Relaxed structures: I41/amd TaBO4(110) on I4/mmm Ba2ZrO4(001)

3 cells of TaBO4(110) on 4 of Ba2ZrO4(001), with [1-10] along [010]; the film is strained by +1.6% and −4.7% in the plane and +1.9% along its normal. The learned potential PET-MAD placed the film on the substrate, for up to three pairs of terminations. DFT then relaxed up to 6 Å on each side of the interface, with the rest of the substrate held and the rest of the film rigid, and the same atoms of each slab alone.

The interface (24 B, 24 Ba, 144 O, 24 Ta and 12 Zr atoms), relaxed in r2SCAN+rVV10:
228
Lattice="-8.3632 0 0 -4.1816 -8.3632 0 0 0 51.2" pbc="T T F"
O -8.375 -8.359 6.666
O -4.193 -8.359 6.666
O -8.375 -4.177 6.666
O -4.193 -4.177 6.666
Ba -10.451 -6.27 6.784
Ba -6.269 -6.27 6.784
Ba -6.269 -2.088 6.784
Ba -2.087 -2.088 6.784
Zr -8.366 -8.361 8.73
Zr -4.185 -8.361 8.73
O -8.37 -6.27 8.736
O -4.188 -6.27 8.736
Zr -8.366 -4.179 8.73
O -6.277 -4.185 8.733
Zr -4.185 -4.179 8.73
O -2.095 -4.185 8.733
O -8.37 -2.088 8.736
O -4.188 -2.088 8.736
O -6.277 -0.003 8.733
O -2.095 -0.003 8.733
Ba -10.457 -6.272 10.739
Ba -6.276 -6.272 10.739
Ba -6.276 -2.09 10.739
Ba -2.094 -2.09 10.739
O -8.369 -8.355 10.88
O -4.187 -8.355 10.88
O -8.369 -4.173 10.88
O -4.187 -4.173 10.88
O -10.454 -6.272 13.343
O -6.272 -6.272 13.343
O -6.272 -2.091 13.343
O -2.091 -2.091 13.343
Ba -8.363 -4.182 13.479
Ba -4.182 -4.182 13.479
Ba -4.182 0 13.479
Ba 0 0 13.479
Zr -10.454 -6.272 15.462
O -8.363 -6.272 15.462
Zr -6.272 -6.272 15.462
O -4.182 -6.272 15.462
O -6.272 -4.182 15.462
O -2.091 -4.182 15.462
O -8.363 -2.091 15.462
Zr -6.272 -2.091 15.462
O -4.182 -2.091 15.462
Zr -2.091 -2.091 15.462
O -6.272 0 15.462
O -2.091 0 15.462
Ba -8.363 -4.182 17.444
Ba -4.182 -4.182 17.444
Ba -4.182 0 17.444
Ba 0 0 17.444
O -10.454 -6.272 17.581
O -6.272 -6.272 17.581
O -6.272 -2.091 17.581
O -2.091 -2.091 17.581
O -8.321 -0.032 20.032
O -8.399 -8.358 20.089
O -8.33 -4.191 20.085
O -4.207 -4.123 20.053
Ba -10.435 -6.288 20.199
Ba -6.288 -6.251 20.199
Ba -6.267 -2.091 20.2
Ba -2.094 -2.093 20.202
O -4.181 -6.27 22.054
O -2.094 -0.009 22.128
Zr -4.189 -8.354 22.174
O -10.448 -4.171 22.15
Zr -8.377 -4.169 22.23
Zr -4.163 -4.191 22.196
O -8.34 -2.076 22.203
Zr -4.171 -0.005 22.234
O -8.36 -6.266 22.263
O -6.271 -4.173 22.256
O -4.197 -2.099 22.258
O -6.267 -0.002 22.252
Ba -6.277 -2.121 24.138
O -4.261 -8.214 24.217
Ba -10.485 -6.323 24.175
Ba -6.254 -6.24 24.155
O -4.112 -4.365 24.247
Ba -2.079 -2.053 24.248
O -8.411 -4.049 24.303
O -4.098 -0.044 24.309
O -9.916 -6.303 27.012
O -6.814 -5.852 27.003
O -5.747 -3.473 27.016
O -2.667 -3.028 27.039
O -1.528 -0.738 27.049
O -6.824 -0.296 27.031
B -10.459 -7.471 27.777
B -6.282 -4.67 27.762
B -2.099 -1.885 27.805
Ta -6.278 -7.476 27.989
Ta -10.465 -4.666 27.976
Ta -6.282 -1.884 28.02
O -11.31 -6.543 28.665
O -5.432 -5.592 28.662
O -7.129 -3.765 28.675
O -9.621 -2.814 28.686
O -2.942 -0.964 28.69
O -5.434 -0.012 28.684
O -4.973 -7.884 29.396
O -7.588 -7.037 29.387
O -9.158 -5.102 29.384
O -3.405 -4.253 29.39
O -4.964 -2.31 29.401
O -7.598 -1.467 29.404
B -8.374 -6.069 30.182
Ta -4.19 -6.067 30.156
Ta -8.372 -3.289 30.165
B -4.184 -3.283 30.193
B -8.377 -0.493 30.197
Ta -4.189 -0.488 30.169
O -11.798 -7.888 30.968
O -9.128 -7.036 30.966
O -7.618 -5.102 30.965
O -4.946 -4.251 30.965
O -3.431 -2.315 30.972
O -0.77 -1.462 30.971
O -5.527 -6.488 31.608
O -2.855 -5.649 31.61
O -9.708 -3.704 31.609
O -7.036 -2.862 31.611
O -5.527 -0.914 31.609
O -2.856 -0.071 31.612
Ta -10.463 -7.464 32.407
B -6.28 -7.463 32.407
B -10.462 -4.675 32.407
Ta -6.281 -4.676 32.407
B -6.28 -1.887 32.407
Ta -2.099 -1.889 32.407
O -7.047 -6.498 33.204
O -9.692 -5.638 33.2
O -2.866 -3.71 33.204
O -5.511 -2.85 33.2
O -7.047 -0.923 33.204
O -1.329 -0.063 33.2
O -9.139 -7.892 33.846
O -4.957 -5.104 33.846
O -9.139 -2.317 33.846
O -11.782 -7.032 33.851
O -7.601 -4.245 33.851
O -3.419 -1.457 33.851
Ta -8.371 -6.067 34.643
B -4.191 -6.068 34.642
B -8.372 -3.28 34.642
Ta -4.189 -3.28 34.643
Ta -8.371 -0.492 34.643
B -4.191 -0.493 34.642
O -7.614 -7.893 35.442
O -4.95 -7.033 35.439
O -3.433 -5.105 35.442
O -9.132 -4.245 35.439
O -7.614 -2.317 35.442
O -4.95 -1.457 35.439
O -9.704 -6.499 36.079
O -7.042 -5.639 36.084
O -5.522 -3.711 36.079
O -2.861 -2.851 36.084
O -1.341 -0.923 36.079
O -7.042 -0.064 36.084
B -10.462 -7.463 36.878
Ta -6.281 -7.464 36.877
Ta -10.463 -4.676 36.877
B -6.28 -4.675 36.878
Ta -6.281 -1.889 36.877
B -2.099 -1.887 36.878
O -11.229 -6.498 37.675
O -5.511 -5.638 37.671
O -7.047 -3.71 37.675
O -9.692 -2.85 37.671
O -2.866 -0.923 37.675
O -5.51 -0.063 37.671
O -4.957 -7.892 38.317
O -7.601 -7.032 38.322
O -9.139 -5.104 38.317
O -3.419 -4.245 38.322
O -4.957 -2.317 38.317
O -7.601 -1.457 38.322
B -8.372 -6.068 39.113
Ta -4.189 -6.067 39.114
Ta -8.371 -3.28 39.114
B -4.191 -3.28 39.113
B -8.372 -0.493 39.113
Ta -4.189 -0.492 39.114
O -11.8 -7.885 39.91
O -9.128 -7.04 39.906
O -7.619 -5.097 39.91
O -4.947 -4.252 39.906
O -3.437 -2.309 39.91
O -0.765 -1.464 39.906
O -5.526 -6.494 40.547
O -9.708 -3.706 40.547
O -5.526 -0.918 40.547
O -2.858 -5.642 40.553
O -7.04 -2.854 40.553
O -2.858 -0.067 40.553
B -6.281 -7.461 41.327
B -10.462 -4.673 41.327
B -6.281 -1.885 41.327
Ta -10.462 -7.462 41.356
Ta -6.281 -4.674 41.356
Ta -2.099 -1.887 41.356
O -7.068 -6.496 42.12
O -9.672 -5.638 42.118
O -2.886 -3.709 42.12
O -5.49 -2.85 42.118
O -7.068 -0.921 42.12
O -1.309 -0.062 42.118
O -9.224 -7.946 42.833
O -11.691 -6.977 42.845
O -5.043 -5.159 42.833
O -7.51 -4.189 42.845
O -9.224 -2.371 42.833
O -3.328 -1.402 42.845
Ta -8.371 -6.066 43.519
Ta -4.189 -3.278 43.519
Ta -8.371 -0.491 43.519
B -4.192 -6.066 43.746
B -8.374 -3.279 43.746
B -4.192 -0.491 43.746
O -7.838 -7.674 44.491
O -4.736 -7.245 44.484
O -3.657 -4.886 44.491
O -8.917 -4.457 44.484
O -7.838 -2.099 44.491
O -4.736 -1.669 44.484

The strained slab of I41/amd TaBO4(110) alone (24 B, 96 O and 24 Ta atoms), relaxed in r2SCAN+rVV10:
144
Lattice="-8.3632 0 0 -4.1816 -8.3632 0 0 0 30.72" pbc="T T F"
O -9.915 -6.28 6.636
O -6.836 -5.849 6.64
O -5.733 -3.492 6.637
O -2.654 -3.062 6.64
O -1.551 -0.704 6.636
O -6.836 -0.274 6.64
B -10.463 -7.459 7.372
B -6.282 -4.671 7.372
B -2.1 -1.883 7.372
Ta -6.282 -7.458 7.599
Ta -10.463 -4.671 7.599
Ta -6.282 -1.883 7.599
O -11.314 -6.543 8.279
O -5.423 -5.589 8.272
O -7.132 -3.755 8.279
O -9.605 -2.801 8.272
O -2.951 -0.967 8.279
O -5.424 -0.013 8.272
O -4.971 -7.882 8.996
O -7.589 -7.036 8.999
O -9.153 -5.094 8.996
O -3.407 -4.248 8.999
O -4.971 -2.306 8.996
O -7.589 -1.46 8.999
B -8.373 -6.065 9.791
Ta -4.19 -6.065 9.763
Ta -8.372 -3.278 9.763
B -4.191 -3.278 9.791
B -8.373 -0.49 9.791
Ta -4.19 -0.49 9.763
O -11.798 -7.886 10.571
O -9.132 -7.034 10.567
O -7.616 -5.098 10.57
O -4.95 -4.246 10.567
O -3.435 -2.311 10.57
O -0.769 -1.458 10.567
O -5.528 -6.486 11.207
O -2.856 -5.644 11.21
O -9.71 -3.699 11.207
O -7.038 -2.856 11.21
O -5.528 -0.911 11.207
O -2.856 -0.069 11.21
Ta -10.463 -7.46 12.006
B -6.281 -7.459 12.006
B -10.462 -4.671 12.006
Ta -6.282 -4.673 12.006
B -6.281 -1.883 12.006
Ta -2.1 -1.885 12.006
O -7.048 -6.495 12.803
O -9.693 -5.635 12.799
O -2.866 -3.707 12.803
O -5.511 -2.847 12.799
O -7.048 -0.919 12.803
O -1.329 -0.059 12.799
O -9.14 -7.888 13.445
O -4.958 -5.101 13.445
O -9.14 -2.313 13.445
O -11.783 -7.029 13.45
O -7.601 -4.241 13.45
O -3.42 -1.453 13.45
Ta -8.371 -6.064 14.242
B -4.191 -6.064 14.242
B -8.373 -3.277 14.242
Ta -4.19 -3.276 14.242
Ta -8.371 -0.488 14.242
B -4.191 -0.489 14.242
O -7.615 -7.889 15.041
O -4.951 -7.029 15.038
O -3.433 -5.101 15.041
O -9.133 -4.241 15.038
O -7.615 -2.314 15.041
O -4.951 -1.454 15.038
O -9.704 -6.495 15.678
O -7.043 -5.635 15.683
O -5.523 -3.708 15.678
O -2.861 -2.848 15.683
O -1.341 -0.92 15.678
O -7.043 -0.06 15.683
B -10.462 -7.459 16.477
Ta -6.282 -7.46 16.477
Ta -10.463 -4.673 16.477
B -6.281 -4.671 16.477
Ta -6.282 -1.885 16.477
B -2.099 -1.883 16.477
O -11.229 -6.495 17.274
O -5.511 -5.635 17.27
O -7.048 -3.707 17.274
O -9.693 -2.847 17.27
O -2.866 -0.919 17.274
O -5.511 -0.059 17.27
O -4.958 -7.888 17.916
O -7.601 -7.029 17.921
O -9.14 -5.101 17.916
O -3.42 -4.241 17.921
O -4.958 -2.313 17.916
O -7.601 -1.453 17.921
B -8.373 -6.064 18.712
Ta -4.19 -6.064 18.713
Ta -8.371 -3.276 18.713
B -4.191 -3.277 18.712
B -8.373 -0.489 18.712
Ta -4.19 -0.488 18.713
O -11.801 -7.881 19.509
O -9.129 -7.036 19.505
O -7.619 -5.093 19.509
O -4.947 -4.248 19.505
O -3.437 -2.305 19.509
O -0.765 -1.461 19.505
O -5.527 -6.49 20.146
O -9.708 -3.702 20.146
O -5.527 -0.915 20.146
O -2.859 -5.638 20.153
O -7.041 -2.851 20.153
O -2.859 -0.063 20.153
B -6.281 -7.457 20.926
B -10.463 -4.669 20.926
B -6.281 -1.882 20.926
Ta -10.463 -7.458 20.955
Ta -6.281 -4.67 20.955
Ta -2.099 -1.883 20.955
O -7.068 -6.493 21.719
O -9.672 -5.634 21.717
O -2.887 -3.705 21.719
O -5.491 -2.847 21.717
O -7.068 -0.917 21.719
O -1.309 -0.059 21.717
O -9.225 -7.942 22.432
O -11.692 -6.973 22.444
O -5.043 -5.155 22.432
O -7.51 -4.186 22.444
O -9.225 -2.367 22.432
O -3.329 -1.398 22.444
Ta -8.372 -6.062 23.118
Ta -4.19 -3.275 23.118
Ta -8.372 -0.487 23.118
B -4.192 -6.062 23.345
B -8.374 -3.275 23.345
B -4.192 -0.487 23.345
O -7.839 -7.67 24.09
O -4.736 -7.241 24.083
O -3.657 -4.883 24.09
O -8.918 -4.454 24.083
O -7.839 -2.095 24.09
O -4.736 -1.666 24.083
